Relaxed surfaces of SeTi8Ge16O47 (P1)

Miller indices refer to the conventional cell with roughly a = 10.1 Å, b = 8.9 Å, c = 11.2 Å, alpha = 90.0°, beta = 109.7°, gamma = 90.0°. A slab's termination, or an adsorbate's site, needn't be the most stable one. Unless it was free, the lattice is the bulk crystal's, which may come from another functional.

A (100) slab (32 Ge, 94 O, 2 Se and 16 Ti atoms), relaxed in r2SCAN with the first 84 atoms held:
144
Lattice="8.9031 0 0 -0.1158 11.1387 0 0 0 33.4131" pbc="T T F"
O 3.809 2.303 11.846
O 4.98 10.557 11.83
O 4.953 5.069 11.911
O 3.762 7.809 11.888
O 0.123 0.313 12.113
O 6.567 1.63 12.059
O 8.779 3.109 12.084
O 2.277 4.483 12.106
O 8.807 5.884 12.089
O -0.085 8.671 12.115
O 6.415 7.309 12.21
O 2.341 10.027 12.233
Ge 8.162 1.658 12.78
Ge 0.663 4.487 12.769
Ge 8.056 7.277 12.795
Ge 0.701 10.04 12.83
Ge 3.487 2.421 13.576
Ge 3.598 7.833 13.645
Ge 5.263 10.495 13.576
Ge 5.079 5.094 13.674
O 1.849 2.158 14.11
O 1.958 7.692 14.226
O 6.916 10.254 14.181
O 3.92 3.964 14.292
O 6.708 4.876 14.279
O 4.265 9.283 14.318
O 4.552 6.586 14.371
O 8.254 1.569 14.546
O 0.501 4.427 14.529
O 8.214 7.182 14.551
O 0.585 9.984 14.592
Se 5.084 1.3 14.683
Ti 7.891 5.464 15.55
Ti 0.84 2.688 15.567
Ti 0.854 8.225 15.585
Ti 7.911 10.953 15.57
O 0.581 0.992 16.596
O 8.263 3.763 16.582
O 0.525 6.54 16.59
O 8.245 9.304 16.621
O 2.106 3.168 16.792
O 6.818 0.334 16.865
O 4.07 5.064 16.913
O 6.761 6.007 16.87
O 4.731 7.866 16.905
O 2.022 8.746 16.869
O 3.97 10.655 16.967
O 4.876 2.352 17.142
Ge 5.158 6.291 17.507
Ge 3.614 9.052 17.519
Ge 5.238 0.693 17.553
Ge 3.644 3.509 17.565
Ge 8.071 3.745 18.348
Ge 0.755 0.984 18.364
Ge 0.699 6.525 18.353
Ge 8.065 9.308 18.39
O 6.446 4.002 18.921
O 2.327 6.762 18.937
O 2.361 1.252 18.997
O 8.55 2.192 18.963
O 0.237 4.97 18.972
O 8.562 7.763 18.999
O 6.459 9.547 19.03
O 0.213 10.561 18.987
O 5.076 0.641 19.313
O 3.749 3.504 19.333
O 5.016 6.265 19.271
O 3.766 9.021 19.28
Ti 3.535 1.736 20.315
Ti 5.332 4.54 20.261
Ti 3.448 7.326 20.262
Ti 5.284 10.096 20.318
O 3.86 0.015 21.33
O 5.078 2.763 21.272
O 3.791 5.648 21.288
O 4.935 8.414 21.353
O 6.55 4.975 21.501
O 8.761 6.454 21.526
O 2.26 7.828 21.548
O 8.789 9.229 21.531
O 0.013 0.877 21.557
O 0.106 3.658 21.554
O 2.439 2.234 21.674
O 6.397 10.654 21.652
O 4.004 1.052 7.169
O 4.856 3.85 7.159
O 3.951 6.645 7.178
O 4.871 9.43 7.206
O 6.71 1.673 7.267
O 2.136 4.479 7.306
O 2.144 9.939 7.325
O 6.657 7.215 7.366
Ge 5.132 2.25 7.81
Ge 3.728 5.036 7.824
Ge 3.699 10.588 7.84
Ge 5.076 7.821 7.86
O 8.485 10.494 8.142
O 0.337 2.14 8.182
Ge 7.934 0.976 8.328
O 8.493 4.918 8.292
O 0.296 7.701 8.285
Ge 0.93 3.783 8.384
Ge 0.892 9.353 8.412
Ge 7.876 6.561 8.454
O 4.868 2.423 9.562
O 4.04 5.22 9.573
O 4.742 8.007 9.605
O 3.975 10.793 9.59
O 6.915 0.639 9.716
O 1.968 3.477 9.763
O 6.86 6.322 9.866
O 1.866 9.146 9.859
Ti 5.501 1.025 10.748
Ti 3.377 3.869 10.804
Ti 3.347 9.425 10.847
Ti 5.391 6.655 10.853
Ge 0.815 2.245 22.208
Ge 8.126 4.999 22.163
Ge 0.664 7.831 22.159
Ge 8.023 10.62 22.181
Ge 5.396 2.571 23.049
Ge 3.491 5.603 23.072
Ge 5.137 8.339 23.132
Ge 3.568 11.058 23.121
O 7.039 2.72 23.643
O 4.945 0.992 23.663
O 1.845 5.809 23.679
O 4.544 6.826 23.733
O 4.031 9.516 23.769
O 2.137 0.133 23.914
O 0.812 2.355 23.946
O 8.044 5.125 23.903
O 0.586 7.996 23.896
O 6.706 8.489 23.889
O 8.133 10.697 23.92
Se 3.987 3.79 24.404
Ti 0.443 5.934 24.944
Ti 0.625 0.314 25.02
Ti 8.367 3.08 24.955
Ti 8.203 8.71 24.996
O 0.415 4.418 25.899
O 8.379 7.187 25.944
O 8.52 1.612 25.964
O 0.293 9.975 26.001

A (100) slab (32 Ge, 94 O, 2 Se and 16 Ti atoms), relaxed in r2SCAN with the first 84 atoms held:
144
Lattice="8.9031 0 0 -0.1158 11.1387 0 0 0 33.3427" pbc="T T F"
O 1.849 2.158 11.63
O 1.958 7.692 11.747
O 6.916 10.254 11.701
O 3.92 3.964 11.813
O 6.708 4.876 11.8
O 4.265 9.283 11.839
O 4.552 6.586 11.892
O 0.501 4.427 12.05
O 8.254 1.569 12.067
O 8.214 7.182 12.072
O 0.585 9.984 12.113
Se 5.084 1.3 12.204
Ti 0.84 2.688 13.088
Ti 7.891 5.464 13.071
Ti 0.854 8.225 13.106
Ti 7.911 10.953 13.09
O 0.581 0.992 14.116
O 8.263 3.763 14.103
O 0.525 6.54 14.111
O 8.245 9.304 14.142
O 2.106 3.168 14.313
O 6.818 0.334 14.386
O 4.07 5.064 14.434
O 6.761 6.007 14.39
O 4.731 7.866 14.426
O 2.022 8.746 14.39
O 3.97 10.655 14.488
O 4.876 2.352 14.663
Ge 5.158 6.291 15.028
Ge 3.614 9.052 15.04
Ge 5.238 0.693 15.073
Ge 3.644 3.509 15.086
Ge 0.755 0.984 15.885
Ge 8.071 3.745 15.868
Ge 0.699 6.525 15.873
Ge 8.065 9.308 15.91
O 6.446 4.002 16.442
O 2.361 1.252 16.518
O 8.55 2.192 16.484
O 0.237 4.97 16.493
O 2.327 6.762 16.458
O 8.562 7.763 16.52
O 0.213 10.561 16.508
O 6.459 9.547 16.551
O 5.076 0.641 16.834
O 5.016 6.265 16.792
O 3.766 9.021 16.801
O 3.749 3.504 16.854
Ti 3.535 1.736 17.835
Ti 5.332 4.54 17.782
Ti 3.448 7.326 17.783
Ti 5.284 10.096 17.838
O 5.078 2.763 18.793
O 3.791 5.648 18.809
O 3.86 0.015 18.851
O 4.935 8.414 18.874
O 6.55 4.975 19.022
O 8.761 6.454 19.047
O 0.013 0.877 19.078
O 0.106 3.658 19.075
O 2.26 7.828 19.069
O 8.789 9.229 19.052
O 2.439 2.234 19.195
O 6.397 10.654 19.173
Ge 8.145 5.003 19.743
Ge 0.645 7.832 19.732
Ge 0.799 2.246 19.793
Ge 8.039 10.622 19.758
Ge 5.361 2.701 20.539
Ge 3.47 5.766 20.539
Ge 3.697 0.039 20.608
Ge 5.062 8.439 20.637
O 7.015 2.46 21.143
O 1.832 5.503 21.072
O 6.691 8.221 21.242
O 1.94 11.037 21.189
O 4.364 1.489 21.281
O 3.903 7.309 21.255
O 4.534 9.931 21.334
O 8.236 4.914 21.509
O 0.483 7.772 21.492
O 8.196 10.527 21.514
O 0.684 2.191 21.555
Se 5.066 4.645 21.646
O 4.086 0.202 7.444
O 4.816 3.034 7.379
O 4.013 5.765 7.402
O 4.703 8.521 7.393
Ti 5.024 1.544 8.328
Ti 3.802 4.285 8.381
Ti 4.951 7.057 8.395
Ti 3.792 9.818 8.397
O 6.546 1.636 9.389
O 3.693 2.273 9.42
O 5.186 10.384 9.426
O 2.281 4.51 9.47
O 5.078 5.031 9.503
O 6.433 7.342 9.527
O 3.625 7.751 9.479
O 0.103 0.323 9.64
O 8.759 3.122 9.612
O 8.818 5.893 9.612
O -0.059 8.675 9.645
O 2.354 10.098 9.589
Ge 8.084 1.66 10.256
Ge 0.71 4.49 10.254
Ge 8.016 7.286 10.274
Ge 0.759 10.057 10.313
Ge 3.472 2.415 11.143
Ge 5.092 5.089 11.25
Ge 3.585 7.833 11.218
Ge 5.285 10.484 11.151
Ti 8.004 3.177 22.516
Ti 0.87 6.072 22.528
Ti 7.835 8.857 22.51
Ti 1.043 0.482 22.581
O 2.392 6.255 23.481
O 2.536 0.716 23.558
O 6.533 3.362 23.558
O 6.445 9.177 23.609
O 0.334 4.6 23.733
O 8.458 7.388 23.725
O 8.638 1.788 23.774
O 0.33 10.18 23.754
Ge 3.478 5.972 24.844
Ge 5.462 3.201 24.943
Ge 5.379 8.795 24.946
Ge 3.527 0.427 24.978
O 4.829 4.848 25.039
O 4.075 7.621 24.98
O 4.147 2.062 25.163
O 4.711 10.404 25.188
Ge 8.259 1.977 25.514
Ge 0.687 4.764 25.477
Ge 8.166 7.536 25.482
Ge 0.599 10.34 25.511
O 6.688 2.577 26.047
O 2.282 5.329 25.963
O 6.572 8.065 26.02
O 2.165 10.939 26.05
O 8.457 5.943 26.138
O 0.376 8.731 26.147
O 8.467 0.368 26.166
O 0.49 3.166 26.153

A (1-10) slab (32 Ge, 94 O, 2 Se and 16 Ti atoms), relaxed in r2SCAN with the first 54 atoms held:
144
Lattice="11.1394 0 0 3.2526 12.9891 0 0 0 27.272" pbc="T T F"
O 8.455 7.356 11.25
O 5.154 10.901 11.213
O 1.137 0.744 11.252
O 6.68 0.92 11.251
O 2.989 7.361 11.251
O 7.854 10.686 11.364
O 3.926 4.168 11.542
O 9.517 4.202 11.527
Se 13.145 10.131 11.497
Ge 9.351 10.84 12.215
Ge 2.369 4.317 12.291
Ge 7.967 4.324 12.301
O 3.37 0.035 12.505
O 8.876 0.073 12.526
O 5.174 6.494 12.524
O 10.715 6.551 12.522
Ge 3.952 10.747 12.456
Ti 1.646 0.984 12.979
Ti 7.195 1.042 12.994
O 2.117 2.752 13.026
Ti 3.521 7.476 13.016
Ti 9.01 7.543 12.974
O 9.586 9.284 12.982
O 7.747 2.779 13.085
O 4.211 9.174 13.241
O 9.374 12.209 13.333
O 2.359 5.721 13.38
O 7.95 5.724 13.384
O 3.888 12.211 13.45
O 11.02 1.538 13.821
O 5.503 1.525 13.912
O 7.296 8.036 13.907
O 12.909 8.052 13.897
O 7.15 10.972 14.208
O 5.76 4.478 14.298
Ti 6.268 6.216 14.327
Ti 11.805 6.279 14.287
Ti 7.697 12.711 14.311
Ti 13.252 12.759 14.343
O 11.339 4.516 14.37
O 12.831 11.018 14.38
O 2.757 0.662 14.778
O 8.272 0.693 14.806
O 4.507 7.111 14.827
O 10.063 7.254 14.766
Ge 5.47 2.91 15.011
Ge 11.013 2.895 14.959
Ge 7.199 9.42 14.999
Ge 12.819 9.398 15.044
O 3.871 3.056 15.661
O 9.463 3.066 15.729
O 12.346 6.649 16.018
O 5.813 9.381 16.03
O 11.374 9.47 15.981
O 3.473 0.959 7.33
O 9.048 1 7.29
O 5.122 7.426 7.339
O 10.584 7.472 7.305
O 4.007 4.048 7.573
O 9.597 4.08 7.575
O 5.726 10.539 7.617
O 11.287 10.568 7.693
Ti 4.303 5.866 8.045
Ti 9.8 5.912 8.035
Ti 11.502 12.444 8.033
Ti 5.947 12.378 8.053
Ge 3.692 2.452 8.28
Ge 9.292 2.476 8.269
Ge 5.329 8.933 8.277
Ge 10.862 8.942 8.286
O 1.083 0.028 8.523
O 6.654 0.117 8.499
O 2.712 6.514 8.537
O 8.203 6.564 8.528
O 3.761 9.132 9.06
O 7.812 2.646 9.212
O 9.342 9.141 9.166
O 2.232 2.573 9.264
O 10.597 2.243 9.427
O 5.006 2.279 9.433
O 12.101 8.483 9.449
O 6.543 8.656 9.528
Ge 0.964 1.417 9.615
Ge 6.538 1.511 9.593
O 5.108 5.938 9.627
O 10.609 5.994 9.614
Ge 2.605 7.929 9.599
Ge 8.127 7.962 9.616
O 6.79 12.518 9.619
O 12.36 12.7 9.592
O 10.465 11.193 10.935
O 6.696 4.444 11.138
O 12.27 4.534 11.106
Ge 12.005 12.001 11.143
Ge 5.195 5.299 11.232
Ge 10.757 5.365 11.216
Ge 6.597 11.845 11.21
O 8.643 9.538 15.934
O 6.865 6.309 16.045
O 8.312 12.716 16.019
Ge 2.675 1.864 16.071
Ge 8.226 1.905 16.08
Ge 4.434 8.331 16.104
Ge 9.984 8.455 16.056
O 3.06 9.375 16.082
O 13.873 12.854 16.062
O 1.096 2.573 16.162
O 6.683 2.683 16.228
O 10.668 5.03 17.575
Ge 12.189 5.927 17.613
Ge 8.645 12.088 17.628
O 3.002 1.271 17.668
O 8.457 1.276 17.673
Ge 6.807 5.729 17.697
O 4.338 7.634 17.704
O 9.776 7.845 17.671
O 10.252 11.46 17.71
Ge 14.19 12.208 17.677
O 4.646 11.532 17.76
O 5.365 4.75 17.859
O 7.417 10.936 18.106
O 8.054 4.683 18.24
O 12.995 11.022 18.164
O 5.377 0.476 18.741
Se 2.119 4.221 18.68
O 6.823 7.191 18.697
O 12.222 7.345 18.685
O 10.868 0.615 18.767
Ge 9.632 4.787 18.987
Ge 5.895 11.201 18.962
Ge 11.449 11.258 18.992
Ti 9.294 1.325 19.234
Ti 10.629 7.907 19.242
Ti 3.844 1.216 19.25
Ge 4.303 4.64 19.261
Ti 5.235 7.787 19.252
O 9.662 3.144 19.665
O 5.477 9.619 19.659
O 10.973 9.71 19.725
O 4.361 2.939 19.88
O 9.92 6.27 19.933
O 6.197 12.676 19.916
O 11.69 12.759 19.919
O 4.624 6.192 20.094
